Relaxed structures from a DFT study of CH3NH2 adsorbed on Ru/Si-terminated CsCl-type RuSi(110)

They can include metastable forms and reference structures, such as a clean host or a free molecule. Learned potentials proposed many of the starting structures, and made any amorphous part.

A slab (CH5NRu32Si32), relaxed in rev-vdW-DF2 with the first 32 atoms held:
71
Lattice="10.1525 0 0 -3.3842 9.5719 0 0 0 22.5" pbc="T T F"
Ru 0.846 1.196 6
Si 3.384 1.196 6
Ru 5.922 1.196 6
Si 8.46 1.196 6
Si 0 3.59 6
Ru 2.538 3.59 6
Si 5.076 3.59 6
Ru 7.614 3.59 6
Ru -0.846 5.982 6
Si 1.692 5.982 6
Ru 4.23 5.982 6
Si 6.768 5.982 6
Si -1.692 8.375 6
Ru 0.846 8.375 6
Si 3.384 8.375 6
Ru 5.922 8.375 6
Si 0 0 8.072
Ru 2.538 0 8.072
Si 5.076 0 8.072
Ru 7.614 0 8.072
Ru -0.846 2.393 8.072
Si 1.692 2.393 8.072
Ru 4.23 2.393 8.072
Si 6.768 2.393 8.072
Si -1.692 4.786 8.072
Ru 0.846 4.786 8.072
Si 3.384 4.786 8.072
Ru 5.922 4.786 8.072
Ru -2.538 7.179 8.072
Si 0 7.179 8.072
Ru 2.538 7.179 8.072
Si 5.076 7.179 8.072
Ru 0.85 1.192 10.084
Ru 5.915 1.195 10.092
Ru 2.543 3.59 10.094
Ru 7.612 3.59 10.083
Ru -0.849 5.989 10.092
Ru 4.188 6.01 10.118
Ru 0.888 8.345 10.12
Ru 5.921 8.37 10.092
Si 3.382 1.2 10.185
Si 8.464 1.201 10.172
Si -0.003 3.586 10.171
Si 5.078 3.589 10.183
Si 1.689 5.974 10.211
Si 6.771 5.982 10.182
Si -1.695 8.379 10.183
Si 3.391 8.385 10.208
Ru 7.632 0.031 12.124
Ru -0.842 2.394 12.115
Ru 4.231 2.398 12.136
Ru 0.824 4.764 12.124
Ru 5.921 4.788 12.117
Ru 7.608 7.184 12.134
Ru -0.835 9.567 12.12
Si 5.083 0.027 12.22
Si 3.382 4.763 12.235
Si -0.029 7.166 12.213
Si 5.093 7.189 12.215
Si 0.018 0.014 12.294
Si 1.689 2.378 12.291
Si 6.78 2.416 12.289
Si 8.446 4.773 12.292
Ru 2.55 7.17 12.255
N 2.366 7.167 14.485
H 1.835 6.312 14.685
H 1.742 7.947 14.718
H 4.228 6.377 15.096
H 4.117 8.152 15.134
C 3.573 7.222 15.343
H 3.307 7.182 16.411

A slab (CH5NRu32Si32), relaxed in rev-vdW-DF2 with the first 32 atoms held:
71
Lattice="10.1525 0 0 -3.3842 9.5719 0 0 0 22.5" pbc="T T F"
Ru 0.846 1.196 6
Si 3.384 1.196 6
Ru 5.922 1.196 6
Si 8.46 1.196 6
Si 0 3.59 6
Ru 2.538 3.59 6
Si 5.076 3.59 6
Ru 7.614 3.59 6
Ru -0.846 5.982 6
Si 1.692 5.982 6
Ru 4.23 5.982 6
Si 6.768 5.982 6
Si -1.692 8.375 6
Ru 0.846 8.375 6
Si 3.384 8.375 6
Ru 5.922 8.375 6
Si 0 0 8.072
Ru 2.538 0 8.072
Si 5.076 0 8.072
Ru 7.614 0 8.072
Ru -0.846 2.393 8.072
Si 1.692 2.393 8.072
Ru 4.23 2.393 8.072
Si 6.768 2.393 8.072
Si -1.692 4.786 8.072
Ru 0.846 4.786 8.072
Si 3.384 4.786 8.072
Ru 5.922 4.786 8.072
Ru -2.538 7.179 8.072
Si 0 7.179 8.072
Ru 2.538 7.179 8.072
Si 5.076 7.179 8.072
Ru 0.847 1.202 10.092
Ru 5.88 1.227 10.12
Ru 2.581 3.562 10.118
Ru 7.618 3.583 10.092
Ru -0.843 5.982 10.083
Ru 4.225 5.982 10.094
Ru 0.854 8.377 10.092
Ru 5.919 8.38 10.085
Si 3.377 1.187 10.208
Si 8.464 1.194 10.183
Si -0.002 3.59 10.182
Si 5.08 3.598 10.21
Si 1.691 5.983 10.183
Si 6.771 5.987 10.171
Si -1.696 8.371 10.172
Si 3.386 8.372 10.185
Ru 7.603 0.006 12.12
Ru -0.84 2.388 12.134
Ru 0.846 4.784 12.117
Ru 5.945 4.808 12.124
Ru 2.538 7.174 12.136
Ru 7.61 7.178 12.115
Ru -0.863 9.541 12.124
Si 1.676 2.383 12.215
Si 6.797 2.406 12.213
Si 3.386 4.809 12.235
Si 1.685 9.545 12.221
Ru 4.218 2.402 12.255
Si -1.677 4.799 12.292
Si -0.011 7.156 12.289
Si 5.08 7.194 12.291
Si 6.75 9.558 12.294
N 4.404 2.408 14.484
H 5.049 1.644 14.715
H 4.913 3.276 14.686
H 2.679 1.376 15.131
H 2.525 3.149 15.101
C 3.2 2.319 15.344
H 3.467 2.361 16.411

A slab (CH5NRu32Si32), relaxed in rev-vdW-DF2 with the first 32 atoms held:
71
Lattice="10.1525 0 0 -3.3842 9.5719 0 0 0 22.5" pbc="T T F"
Ru 0.846 1.196 6
Si 3.384 1.196 6
Ru 5.922 1.196 6
Si 8.46 1.196 6
Si 0 3.59 6
Ru 2.538 3.59 6
Si 5.076 3.59 6
Ru 7.614 3.59 6
Ru -0.846 5.982 6
Si 1.692 5.982 6
Ru 4.23 5.982 6
Si 6.768 5.982 6
Si -1.692 8.375 6
Ru 0.846 8.375 6
Si 3.384 8.375 6
Ru 5.922 8.375 6
Si 0 0 8.072
Ru 2.538 0 8.072
Si 5.076 0 8.072
Ru 7.614 0 8.072
Ru -0.846 2.393 8.072
Si 1.692 2.393 8.072
Ru 4.23 2.393 8.072
Si 6.768 2.393 8.072
Si -1.692 4.786 8.072
Ru 0.846 4.786 8.072
Si 3.384 4.786 8.072
Ru 5.922 4.786 8.072
Ru -2.538 7.179 8.072
Si 0 7.179 8.072
Ru 2.538 7.179 8.072
Si 5.076 7.179 8.072
Ru 0.843 1.203 10.092
Ru 5.88 1.225 10.118
Ru 2.58 3.56 10.12
Ru 7.614 3.584 10.092
Ru -0.842 5.978 10.085
Ru 4.223 5.981 10.093
Ru 0.852 8.376 10.094
Ru 5.919 8.376 10.083
Si 3.381 1.188 10.21
Si 8.463 1.196 10.182
Si -0.003 3.593 10.183
Si 5.083 3.6 10.208
Si 1.69 5.986 10.185
Si 6.772 5.987 10.172
Si -1.694 8.371 10.171
Si 3.386 8.375 10.183
Ru 7.614 0.002 12.117
Ru 9.3 2.398 12.134
Ru 0.857 4.78 12.12
Ru 5.94 4.817 12.124
Ru -2.534 7.18 12.115
Ru 2.539 7.183 12.136
Ru -0.867 9.55 12.124
Si 1.662 2.38 12.212
Si 6.784 2.403 12.216
Si 3.392 4.813 12.221
Si 1.691 9.55 12.236
Ru 4.241 2.385 12.255
Si -1.674 4.8 12.294
Si -0.003 7.164 12.29
Si 5.088 7.202 12.289
Si 6.754 9.559 12.292
N 4.049 2.385 14.484
H 3.599 1.486 14.694
H 3.352 3.105 14.704
H 5.977 1.788 15.111
H 5.69 3.545 15.123
C 5.241 2.568 15.345
H 4.976 2.516 16.412

A slab (CH5NRu32Si32), relaxed in rev-vdW-DF2 with the first 32 atoms held:
71
Lattice="10.1525 0 0 -3.3842 9.5719 0 0 0 22.5" pbc="T T F"
Ru 0.846 1.196 6
Si 3.384 1.196 6
Ru 5.922 1.196 6
Si 8.46 1.196 6
Si 0 3.59 6
Ru 2.538 3.59 6
Si 5.076 3.59 6
Ru 7.614 3.59 6
Ru -0.846 5.982 6
Si 1.692 5.982 6
Ru 4.23 5.982 6
Si 6.768 5.982 6
Si -1.692 8.375 6
Ru 0.846 8.375 6
Si 3.384 8.375 6
Ru 5.922 8.375 6
Si 0 0 8.072
Ru 2.538 0 8.072
Si 5.076 0 8.072
Ru 7.614 0 8.072
Ru -0.846 2.393 8.072
Si 1.692 2.393 8.072
Ru 4.23 2.393 8.072
Si 6.768 2.393 8.072
Si -1.692 4.786 8.072
Ru 0.846 4.786 8.072
Si 3.384 4.786 8.072
Ru 5.922 4.786 8.072
Ru -2.538 7.179 8.072
Si 0 7.179 8.072
Ru 2.538 7.179 8.072
Si 5.076 7.179 8.072
Ru 0.851 1.197 10.094
Ru 5.919 1.197 10.083
Ru 2.495 3.617 10.118
Ru 7.611 3.596 10.092
Ru -0.805 5.952 10.12
Ru 4.229 5.977 10.092
Ru 0.838 8.374 10.092
Ru 5.926 8.371 10.085
Si 3.385 1.196 10.183
Si 8.458 1.193 10.171
Si -0.003 3.581 10.21
Si 5.079 3.589 10.182
Si 1.699 5.992 10.208
Si 6.765 5.986 10.183
Si -1.694 8.379 10.185
Si 3.388 8.38 10.172
Ru 2.538 0.005 12.136
Ru 7.62 0.001 12.115
Ru 4.23 2.394 12.117
Ru 9.285 2.372 12.124
Ru 5.915 4.792 12.134
Ru -2.527 7.173 12.121
Ru 2.556 7.211 12.123
Si 1.691 2.372 12.236
Si 3.4 4.794 12.216
Si 8.431 4.772 12.211
Si 0.007 7.206 12.221
Si 5.088 0.022 12.289
Si 6.754 2.38 12.292
Ru 0.858 4.779 12.255
Si 5.095 7.193 12.293
Si 6.766 9.556 12.291
N 0.669 4.786 14.484
H 0.298 3.856 14.708
H -0.085 5.448 14.698
H 2.635 4.352 15.126
H 2.222 6.082 15.09
C 1.844 5.082 15.339
H 1.581 5.04 16.407
